Relaxed surfaces of SrIn2Bi2 (P63/mmc)

Miller indices refer to the conventional cell with roughly a = 4.6 Å, c = 19.0 Å. A slab's termination, or an adsorbate's site, needn't be the most stable one. Unless it was free, the lattice is the bulk crystal's, which may come from another functional.

A (10-10) slab (12 Bi, 12 In and 6 Sr atoms), relaxed in PBEsol:
30
Lattice="4.6459 0 0 0 18.8953 0 0 0 28.8114" pbc="T T F"
Bi 0 1.668 8.8
Bi 0 7.779 8.8
In 2.323 3.347 9.1
In 2.323 6.101 9.1
Sr 2.323 9.548 10.689
Sr 2.323 18.795 10.689
In 0 3.28 11.537
In 0 6.167 11.537
Bi 0 11.601 11.684
Bi 0 16.741 11.684
In 2.323 12.774 12.987
In 2.323 15.569 12.987
Bi 2.323 2.246 13.052
Bi 2.323 7.202 13.052
Sr 0 0 14.406
Sr 0 9.448 14.406
In 2.323 3.326 15.824
In 2.323 6.122 15.824
Bi 2.323 11.694 15.759
Bi 2.323 16.649 15.759
Bi 0 2.154 17.127
Bi 0 7.294 17.127
In 0 12.728 17.274
In 0 15.615 17.274
Sr 2.323 0.101 18.122
Sr 2.323 9.347 18.122
In 2.323 12.794 19.712
In 2.323 15.548 19.712
Bi 0 11.116 20.012
Bi 0 17.227 20.012

A (0001) slab (8 Bi, 8 In and 4 Sr atoms), relaxed in PBEsol:
20
Lattice="4.6459 0 0 0 8.0469 0 0 0 31.4951" pbc="T T F"
In 4.638 2.428 6.914
In 2.315 6.766 8.585
Bi 2.315 1.566 8.842
Bi 4.638 5.056 8.78
Sr 4.638 0.152 10.916
Sr 2.315 4.026 11.177
Bi 2.315 6.836 13.062
Bi 4.638 2.672 13.189
In 4.638 5.433 14.242
In 2.315 1.39 14.488
In 4.638 5.413 17.043
In 2.315 1.41 17.289
Bi 2.315 6.696 18.342
Bi 4.638 2.813 18.469
Sr 4.638 0.002 20.354
Sr 2.315 4.175 20.615
Bi 4.638 5.59 22.689
Bi 2.315 1.033 22.751
In 4.638 2.743 22.946
In 2.315 6.452 24.617

A (10-12) slab (24 Bi, 24 In and 12 Sr atoms), relaxed in PBEsol with the first 22 atoms held:
60
Lattice="9.2917 0 0 0 20.5373 0 0 0 26.5052" pbc="T T F"
Bi 2.323 4.151 11.402
Bi 6.969 4.151 11.402
Bi 0 8.504 11.798
Bi 4.646 8.504 11.798
In 2.323 19.917 12.285
In 6.969 19.917 12.285
Bi 0 18.247 13.032
Bi 4.646 18.247 13.032
In 2.323 1.956 13.382
In 6.969 1.956 13.382
Sr 0 5.539 13.451
Sr 4.646 5.539 13.451
In 2.323 9.123 13.519
In 6.969 9.123 13.519
Sr 2.323 15.808 13.451
Sr 6.969 15.808 13.451
Bi 0 13.369 13.87
Bi 4.646 13.369 13.87
In 2.323 11.699 14.616
In 6.969 11.699 14.616
Bi 0 2.575 15.103
Bi 4.646 2.575 15.103
Bi 9.274 8.664 7.539
Bi 2.124 10.726 8.082
Bi 7.161 10.749 8.084
Bi 2.309 20.103 9.323
Bi 6.979 20.097 9.315
In 4.649 1.464 9.464
In 9.285 1.467 9.465
In 0.006 4.384 9.466
In 4.642 4.403 9.469
Sr 2.29 7.259 9.733
In 4.643 10.523 9.68
Sr 6.999 7.237 9.756
Sr 9.287 17.504 9.821
Sr 4.644 17.615 9.813
Bi 2.404 15.085 10.042
Bi 6.88 15.085 10.045
In 9.289 10.91 10.104
In 4.642 13.292 10.821
In 9.289 13.74 10.922
Bi 2.334 6.96 15.482
Bi 6.957 6.992 15.474
In 4.651 18.046 16.011
In 9.286 18.05 16.007
In 0.545 0.197 16.828
In 4.104 0.196 16.819
Bi 2.322 16.462 16.846
Bi 6.969 16.519 16.894
Sr 6.969 4.137 16.968
Sr 2.321 4.032 17.114
Sr 4.652 14.035 17.071
Sr 9.286 14.044 17.084
In 9.288 6.755 17.437
In 4.64 9.649 17.436
In 0.005 9.657 17.439
In 4.649 6.739 17.467
Bi 2.32 11.539 17.598
Bi 6.971 11.53 17.598
Bi 2.33 1.148 18.849

A (11-29) slab (28 Bi, 28 In and 14 Sr atoms), relaxed in PBEsol:
70
Lattice="8.0469 0 0 4.0234 28.1799 0 0 0 26.8228" pbc="T T F"
Bi 2.669 4.115 8.236
Bi 9.242 26.234 8.39
Sr 4.245 1.109 8.692
Bi 2.79 11.606 8.94
Bi 5.212 17.687 8.917
In 2.119 6.883 8.979
Sr 3.737 14.71 9.409
In 7.707 19.376 9.531
Bi 5.499 24.466 9.605
In 10.705 24.248 9.73
Bi 6.898 2.566 9.841
In 5.066 4.822 9.753
In 9.342 9.441 9.912
Sr 3.961 27.511 9.971
Bi 6.484 9.634 10.126
In 10.618 18.39 10.119
In 6.599 21.912 10.511
Bi 9.049 15.949 10.612
Sr 8.061 12.726 10.676
In 1.477 3.415 10.861
In 5.514 7.16 11.269
Bi 2.653 0.826 11.536
In 6.349 16.828 11.526
Sr 7.928 25.867 11.491
Bi 9.241 22.757 11.731
Sr 4.002 11.032 12
Bi 2.726 7.834 12.132
Bi 5.287 14.169 12.242
In 10.74 20.281 12.204
In 5.422 1.711 12.326
In 1.282 5.35 12.847
In 2.484 14.955 13
Bi 10.689 27.269 13.034
Bi 5.372 21.085 13.102
Sr 3.983 24.143 13.227
Sr 8.006 9.255 13.596
Bi 9.395 12.312 13.721
Bi 6.665 6.129 13.789
In 6.507 18.443 13.823
In 5.305 28.047 13.976
In 5.422 3.507 14.497
In 6.716 13.116 14.619
Bi 9.31 19.229 14.581
Bi 6.749 25.564 14.691
Sr 8.025 22.366 14.823
Bi 5.217 10.641 15.092
Bi 2.653 4.392 15.287
Sr 3.905 7.53 15.332
In 10.372 16.569 15.297
In 9.537 26.237 15.554
In 1.477 1.803 15.962
Sr 4.038 20.671 16.147
Bi 5.026 17.448 16.211
In 2.576 11.486 16.312
In 6.594 15.007 16.704
Bi 10.507 23.764 16.696
Sr 7.985 5.887 16.852
In 5.319 23.956 16.911
Bi 6.898 2.652 16.982
In 5.066 0.396 17.069
In 6.682 9.15 17.093
Bi 1.475 8.931 17.218
In 3.684 14.022 17.292
Sr 7.761 18.688 17.414
In 6.143 26.514 17.844
Bi 9.236 15.711 17.906
Bi 6.813 21.791 17.883
Sr 4.245 4.109 18.131
Bi 5.219 7.163 18.433
Bi 2.669 1.103 18.587

A (11-27) slab (36 Bi, 36 In and 18 Sr atoms), relaxed in PBEsol:
90
Lattice="8.0469 0 0 4.0234 24.9286 0 0 0 31.1807" pbc="T T F"
Bi 2.478 8.959 7.762
Sr 4.101 6.038 8.392
Bi 4.941 2.833 8.464
Bi 9.358 20.311 8.559
In 9.87 23.148 8.95
In 4.923 9.647 9.086
In 8.558 11.392 9.14
Bi 6.792 14.253 9.249
Sr 7.81 17.349 9.285
Bi 6.872 7.446 9.406
In 6.705 0.866 9.465
Bi 1.567 1.132 9.68
Sr 7.803 4.209 9.88
In 6.925 21.147 9.943
Bi 5.101 18.894 10.233
In 1.475 8.317 10.445
In 5.36 12.052 10.463
Sr 4.17 15.664 10.871
Bi 2.572 12.766 11.106
In 6.478 23.676 11.132
Bi 2.554 5.723 11.285
In 10.551 19.89 11.25
Sr 3.971 2.685 11.654
In 5.365 6.636 11.861
Bi 9.284 24.401 11.913
Bi 9.414 17.337 12.138
In 9.45 10.342 12.394
Sr 7.954 14.259 12.443
In 6.616 18.26 12.759
Sr 8.09 1.052 12.986
Bi 6.678 4.218 13.002
Bi 6.672 11.193 13.012
In 10.678 22.028 13.047
In 5.311 8.678 13.793
Bi 5.333 22.94 13.789
In 1.276 5.169 13.879
Bi 5.358 15.874 14.007
Sr 3.934 12.748 14.244
In 6.706 20.407 14.569
Bi 2.542 2.658 14.749
In 10.705 16.79 14.745
Bi 2.759 9.672 14.941
Sr 8.033 24.554 15.102
In 5.238 3.587 15.486
Bi 9.287 14.365 15.609
Bi 9.287 21.44 15.571
In 1.215 7.29 15.695
Sr 8.033 11.252 16.078
Bi 6.783 1.204 16.24
Bi 6.565 8.219 16.432
In 10.705 19.015 16.436
In 6.706 15.398 16.612
Sr 3.934 23.057 16.937
Bi 5.358 19.931 17.173
In 5.299 5.708 17.301
In 1.288 2.199 17.387
Bi 5.333 12.865 17.392
In 2.631 13.777 18.134
Bi 2.654 6.659 18.179
Sr 4.067 9.824 18.195
Bi 6.672 24.613 18.169
In 6.616 17.545 18.422
Sr 7.954 21.547 18.738
In 5.427 0.535 18.787
Bi 9.414 18.468 19.043
In 1.342 4.24 19.32
Bi 9.284 11.405 19.268
Sr 7.994 8.191 19.527
Bi 6.578 5.154 19.896
In 10.551 15.915 19.931
In 6.478 12.129 20.048
Bi 10.619 23.039 20.075
Sr 4.17 20.141 20.31
In 5.498 2.56 20.736
In 5.36 23.754 20.717
Bi 5.101 16.911 20.948
In 6.925 14.658 21.237
Sr 3.779 6.668 21.3
Bi 5.59 9.745 21.5
In 2.682 10.01 21.716
Bi 2.848 3.431 21.774
Sr 7.81 18.457 21.895
Bi 6.792 21.552 21.932
In 8.558 24.414 22.041
In 0.899 1.23 22.095
In 9.87 12.657 22.231
Bi 9.358 15.494 22.621
Bi 8.964 8.043 22.717
Sr 8.125 4.839 22.788
Bi 6.502 1.918 23.418

A (11-28) slab (28 Bi, 28 In and 14 Sr atoms), relaxed in PBEsol:
70
Lattice="8.0469 0 0 0 26.5023 0 0 0 27.3004" pbc="T T F"
Bi 6.637 13.099 8.351
Bi 1.409 26.351 8.351
Bi 1.191 7.035 8.819
Bi 6.856 20.286 8.819
Sr 0.1 10.109 8.987
Sr 7.947 23.36 8.987
In 7.063 0.571 9.776
In 3.398 1.871 9.815
In 0.984 13.822 9.776
In 4.649 15.122 9.815
In 2.67 5.016 10.062
Bi 5.513 5.393 10.05
Bi 2.815 11.539 10.056
In 5.377 18.267 10.062
Bi 2.534 18.645 10.05
Bi 5.231 24.79 10.056
Sr 3.898 8.39 10.478
Sr 4.149 21.641 10.478
In 5.555 12.235 10.947
In 2.492 25.486 10.947
In 6.53 2.933 11.183
In 1.516 16.185 11.183
Sr 8.013 6.677 11.926
Sr 0.034 19.928 11.926
Bi 6.719 9.791 11.966
Bi 1.328 23.042 11.966
Bi 1.276 3.509 12.168
Bi 6.77 16.76 12.168
In 1.429 10.8 12.605
In 6.618 24.051 12.605
In 2.83 1.046 12.868
In 5.217 14.297 12.868
Bi 2.601 8.204 13.524
Bi 5.446 21.455 13.524
Sr 4.023 5.107 13.65
Sr 4.023 18.358 13.65
Bi 5.446 2.01 13.776
Bi 2.601 15.261 13.776
In 5.217 9.168 14.432
In 2.83 22.42 14.432
In 1.429 12.665 14.695
In 6.618 25.916 14.695
Bi 6.77 6.705 15.132
Bi 1.276 19.956 15.132
Bi 1.328 0.423 15.334
Bi 6.719 13.675 15.334
Sr 0.034 3.537 15.375
Sr 8.013 16.788 15.375
In 1.516 7.281 16.117
In 6.53 20.532 16.117
In 5.555 11.231 16.353
In 2.492 24.482 16.353
Sr 4.149 1.824 16.822
Sr 3.898 15.075 16.822
In 5.377 5.198 17.239
Bi 2.815 11.926 17.245
In 2.67 18.449 17.239
Bi 5.231 25.177 17.245
Bi 2.534 4.821 17.25
Bi 5.513 18.072 17.25
In 4.649 8.343 17.485
In 0.984 9.643 17.524
In 3.398 21.594 17.485
In 7.063 22.894 17.524
Sr 7.947 0.105 18.314
Sr 0.1 13.356 18.314
Bi 6.856 3.179 18.482
Bi 1.191 16.43 18.482
Bi 6.637 10.366 18.949
Bi 1.409 23.617 18.949

A (10-14) slab (16 Bi, 16 In and 8 Sr atoms), relaxed in PBEsol with the first 18 atoms held:
40
Lattice="4.6459 0 0 0 24.8201 0 0 0 28.4466" pbc="T T F"
Bi 2.323 2.689 11.999
Bi 0 9.323 12.364
In 2.323 7.506 12.579
Sr 2.323 11.776 12.692
Sr 2.323 24.186 12.692
In 2.323 16.045 12.805
Bi 0 14.229 13.02
Bi 2.323 20.863 13.385
In 0 2.766 13.826
In 2.323 18.177 14.621
Bi 0 0.08 15.062
Bi 2.323 6.714 15.427
In 0 4.897 15.642
Sr 0 9.167 15.755
Sr 0 21.577 15.755
In 0 13.437 15.868
Bi 2.323 11.62 16.083
Bi 0 18.254 16.448
Bi 0 5.089 8.779
Bi 2.323 12.176 9.045
In 0 7.886 9.082
In 0 10.623 9.667
Sr 0 14.489 9.781
Sr 0 1.928 9.888
Bi 2.323 16.906 9.903
Bi 0 23.601 10.156
In 0 18.603 10.467
In 2.323 5.371 10.668
In 0 21.181 11.578
In 2.323 24.582 16.868
In 0 15.572 17.779
In 2.323 2.34 17.98
Bi 2.323 22.162 18.29
Bi 0 4.037 18.543
Sr 2.323 19.015 18.558
Sr 2.323 6.454 18.666
In 2.323 10.32 18.779
Bi 0 8.767 19.402
In 2.323 13.057 19.364
Bi 2.323 15.854 19.668

A (10-15) slab (32 Bi, 32 In and 16 Sr atoms), relaxed in PBEsol with the first 26 atoms held:
80
Lattice="9.2917 0 0 2.3229 27.5994 0 0 0 26.4181" pbc="T T F"
Bi 2.323 12.78 11.512
Bi 6.969 12.78 11.512
Sr 2.323 9.401 11.832
Sr 6.969 9.401 11.832
Bi 2.323 6.021 12.152
Bi 6.969 6.021 12.152
In 2.323 17.503 12.623
In 6.969 17.503 12.623
Bi 4.646 19.332 12.611
Bi 9.292 19.332 12.611
In 2.323 3.215 13.082
In 6.969 3.215 13.082
Sr 2.323 21.734 13.209
Sr 6.969 21.734 13.209
In 4.646 12.654 13.336
In 9.292 12.654 13.336
Bi 4.646 24.136 13.807
Bi 9.292 24.136 13.807
In 2.323 25.965 13.795
In 6.969 25.965 13.795
Bi 4.646 9.847 14.266
Bi 9.292 9.847 14.266
Sr 4.646 6.468 14.586
Sr 9.292 6.468 14.586
Bi 4.646 3.089 14.906
Bi 9.292 3.089 14.906
Sr 9.293 0.545 8.027
Bi 2.445 2.554 8.219
Bi 6.85 2.555 8.219
Bi 4.716 15.743 8.635
Bi 9.229 15.71 8.636
In 9.294 4.082 8.913
In 4.647 4.3 9.011
Bi 4.624 9.219 9.23
Bi 9.31 9.159 9.27
Sr 9.291 12.401 9.315
Sr 4.647 12.465 9.32
In 3.759 18.332 9.484
In 10.167 18.316 9.467
Bi 6.971 22.599 9.687
In 4.679 20.913 9.858
In 9.257 20.9 9.861
Bi 2.318 22.616 9.851
In 9.293 6.512 10.309
In 4.645 6.685 10.457
In 2.325 15.517 10.452
In 6.971 15.607 10.528
Sr 4.666 24.777 10.599
Sr 9.27 24.782 10.6
In 2.364 1.381 10.959
In 6.928 1.38 10.959
Bi 2.323 27.147 11.048
Bi 6.968 27.135 11.003
Bi 2.324 16.333 15.415
Bi 6.968 16.321 15.37
In 4.605 14.488 15.459
In 9.333 14.489 15.459
Sr 4.625 18.691 15.819
Sr 9.313 18.687 15.818
In 9.289 0.261 15.89
In 4.644 0.352 15.966
In 2.324 9.184 15.961
In 6.967 9.356 16.109
Bi 6.973 20.852 16.567
In 4.612 22.555 16.561
In 9.327 22.568 16.557
Bi 2.32 20.869 16.732
In 5.533 25.136 16.934
In 8.416 25.153 16.951
Sr 2.322 3.403 17.098
Sr 6.969 3.468 17.103
Bi 6.951 6.709 17.148
Bi 2.345 6.65 17.189
In 2.322 11.568 17.408
In 6.967 11.787 17.505
Bi 2.253 0.126 17.784
Bi 7.032 0.159 17.782
Bi 4.524 13.315 18.199
Bi 9.41 13.314 18.199
Sr 6.968 15.324 18.391

A (10-13) slab (32 Bi, 32 In and 16 Sr atoms), relaxed in PBEsol with the first 34 atoms held:
80
Lattice="9.2917 0 0 2.3229 22.4215 0 0 0 28.9627" pbc="T T F"
Bi 2.323 2.599 12.231
Bi 6.969 2.599 12.231
In 4.646 20.169 12.315
In 9.292 20.169 12.315
Bi 2.323 13.449 12.796
Bi 6.969 13.449 12.796
Sr 4.646 15.924 12.786
Sr 9.292 15.924 12.786
Bi 2.323 18.399 12.776
Bi 6.969 18.399 12.776
Bi 4.646 6.827 13.341
Bi 9.292 6.827 13.341
In 4.646 11.679 13.257
In 9.292 11.679 13.257
In 2.323 0.107 13.822
In 6.969 0.107 13.822
Sr 4.646 3.63 14.481
Sr 9.292 3.63 14.481
In 2.323 7.153 15.14
In 6.969 7.153 15.14
Bi 4.646 0.433 15.622
Bi 9.292 0.433 15.622
In 2.323 18.003 15.706
In 6.969 18.003 15.706
Bi 4.646 11.283 16.187
Bi 9.292 11.283 16.187
Sr 2.323 13.758 16.177
Sr 6.969 13.758 16.177
Bi 4.646 16.233 16.166
Bi 9.292 16.233 16.166
In 2.323 9.513 16.648
In 6.969 9.513 16.648
Bi 2.323 4.661 16.731
Bi 6.969 4.661 16.731
Sr 9.098 7.864 8.21
Bi 8.294 4.617 8.302
Bi 5.224 4.993 8.564
Bi 4.643 16.105 9.255
Bi 4.648 20.752 9.339
Bi 9.305 20.768 9.34
In 6.935 14.427 9.416
Bi 9.326 16.069 9.362
In 2.403 14.356 9.495
Sr 7.007 18.345 9.51
Sr 2.309 18.361 9.511
In 0.011 0.094 9.671
In 4.649 0.06 9.702
Bi 2.344 9.094 9.837
Bi 6.746 9.197 9.906
In 1.346 11.88 10.113
In 7.767 11.914 10.152
In 4.697 2.776 10.35
In 9.228 2.807 10.401
Sr 2.449 5.786 11.03
Sr 6.977 5.912 11.249
In 9.225 9.254 11.696
In 4.523 9.313 11.808
In 2.445 20.368 17.155
In 7.036 20.427 17.267
Sr 6.961 1.348 17.714
Sr 2.197 1.473 17.933
In 4.709 4.452 18.561
In 9.24 4.483 18.613
In 5.623 17.802 18.85
In 8.494 17.768 18.81
Bi 9.515 20.484 19.057
Bi 4.625 20.587 19.126
In 4.634 7.166 19.292
In 9.288 7.2 19.261
Sr 4.66 11.32 19.451
Sr 9.253 11.336 19.453
In 4.566 15.325 19.467
In 9.325 15.254 19.547
Bi 2.321 8.93 19.624
Bi 6.955 8.913 19.623
Bi 6.935 13.613 19.6
Bi 2.326 13.577 19.708
Bi 8.714 2.267 20.398
Bi 5.643 2.643 20.661
Sr 7.162 21.817 20.753

A (10-13) slab (16 Bi, 16 In and 8 Sr atoms), relaxed in PBEsol with the first 17 atoms held:
40
Lattice="4.6459 0 0 2.3229 22.4215 0 0 0 29.4442" pbc="T T F"
Bi 4.646 11.283 12.137
Sr 2.323 13.758 12.127
Bi 4.646 16.233 12.117
In 2.323 9.513 12.598
Bi 2.323 4.661 12.682
In 2.323 20.362 13.163
Sr 2.323 1.464 13.822
In 4.646 4.987 14.481
In 4.646 15.837 15.046
Bi 4.646 20.688 14.963
Bi 2.323 9.117 15.528
Sr 4.646 11.592 15.518
Bi 2.323 14.067 15.507
In 4.646 7.347 15.989
Bi 4.646 2.495 16.072
In 4.646 18.196 16.554
Sr 2.323 21.719 17.213
Bi 2.323 13.79 8.472
Bi 2.323 18.761 8.68
Sr 4.646 16.315 8.898
In 4.646 9.519 9.138
Bi 4.646 6.694 9.18
In 4.646 20.595 9.188
In 4.646 12.34 9.309
In 2.323 1.014 9.698
Sr 4.646 3.548 10.518
In 2.323 7.132 11.019
Bi 4.646 0.417 11.603
In 2.323 18.03 11.584
In 2.323 2.442 17.939
Bi 2.323 18.389 18.284
In 2.323 13.65 18.495
In 2.323 5.206 18.642
Sr 2.323 9.566 18.842
Bi 4.646 11.897 18.932
Bi 4.646 6.99 18.958
Bi 2.323 0.179 19.655
In 2.323 16.033 20.191
Sr 4.646 19.328 20.362
Bi 4.646 16.349 21.875

A (10-17) slab (40 Bi, 40 In and 20 Sr atoms), relaxed in PBEsol with the first 30 atoms held:
100
Lattice="9.2917 0 0 2.3229 33.9152 0 0 0 26.6079" pbc="T T F"
In 4.646 5.639 11.291
In 9.292 5.639 11.291
Bi 4.646 15.332 11.295
Bi 9.292 15.332 11.295
Sr 2.323 27.233 12.183
Sr 6.969 27.233 12.183
Bi 2.323 5.218 13.071
Bi 6.969 5.218 13.071
In 2.323 14.911 13.075
In 6.969 14.911 13.075
In 4.646 19.813 13.159
In 9.292 19.813 13.159
Bi 4.646 29.506 13.163
Bi 9.292 29.506 13.163
Sr 2.323 8.605 13.304
Sr 6.969 8.605 13.304
Bi 2.323 21.619 13.444
Bi 6.969 21.619 13.444
In 2.323 31.312 13.449
In 6.969 31.312 13.449
In 2.323 2.298 13.533
In 6.969 2.298 13.533
Bi 2.323 11.991 13.537
Bi 6.969 11.991 13.537
Sr 4.646 23.892 14.425
Sr 9.292 23.892 14.425
Bi 4.646 1.877 15.312
Bi 9.292 1.877 15.312
In 4.646 11.57 15.317
In 9.292 11.57 15.317
Sr 0.008 0.046 7.984
Bi 7.761 11.891 8.108
In 4.609 26.439 8.227
In 2.152 8.971 8.257
Bi 1.571 12.027 8.254
Bi 2.37 2.135 8.439
Bi 6.928 2.128 8.457
Bi 6.92 18.45 8.869
Bi 2.375 18.512 8.865
Bi 6.875 28.425 8.879
Bi 2.402 28.518 8.891
Sr 2.272 15.221 9.02
Sr 7.019 15.123 9.052
In 9.302 27.053 9.26
In 9.297 3.532 9.442
In 4.646 3.451 9.592
In 7.845 21.053 9.598
In 10.705 21.085 9.625
In 7.034 9.607 9.712
Sr 9.234 30.553 10.022
Sr 4.691 30.515 10.084
Bi 4.468 8.515 10.532
Bi 9.503 8.484 10.695
In 9.294 18.24 10.733
In 4.644 18.322 10.73
Sr 4.425 11.895 10.88
In 6.802 23.25 10.916
In 2.49 23.265 10.926
Bi 6.954 32.866 10.87
Bi 2.329 32.85 10.953
In 2.348 0.772 11.143
Bi 4.647 25.133 11.085
In 6.937 0.755 11.153
Sr 9.325 11.934 11.224
Bi 9.292 24.899 11.196
Sr 4.613 5.275 15.384
Bi 6.969 26.226 15.412
In 2.297 16.437 15.465
In 7 16.454 15.455
Bi 2.321 25.991 15.523
Sr 9.512 5.314 15.728
Bi 4.64 18.275 15.654
Bi 9.307 18.259 15.738
In 4.479 27.859 15.682
In 9.459 27.875 15.692
Bi 4.434 8.725 15.913
In 2.325 32.803 15.878
In 6.967 32.885 15.875
Bi 9.469 8.694 16.076
Sr 2.277 20.609 16.523
Sr 7.026 20.572 16.586
In 6.903 7.603 16.896
In 9.292 13.758 17.016
In 5.555 30.04 16.982
In 8.416 30.072 17.01
In 4.641 13.677 17.166
In 6.958 24.072 17.348
Sr 2.373 1.988 17.587
Sr 6.918 2.086 17.556
Bi 4.567 22.606 17.717
Bi 9.386 22.699 17.729
Bi 4.594 32.613 17.743
Bi 9.341 32.675 17.739
Bi 2.276 15.075 18.169
Bi 7.01 15.082 18.151
Bi 3.075 5.183 18.354
In 2.494 8.239 18.351
In 2.359 24.686 18.381
Bi 6.176 5.318 18.5
Sr 4.638 17.163 18.624
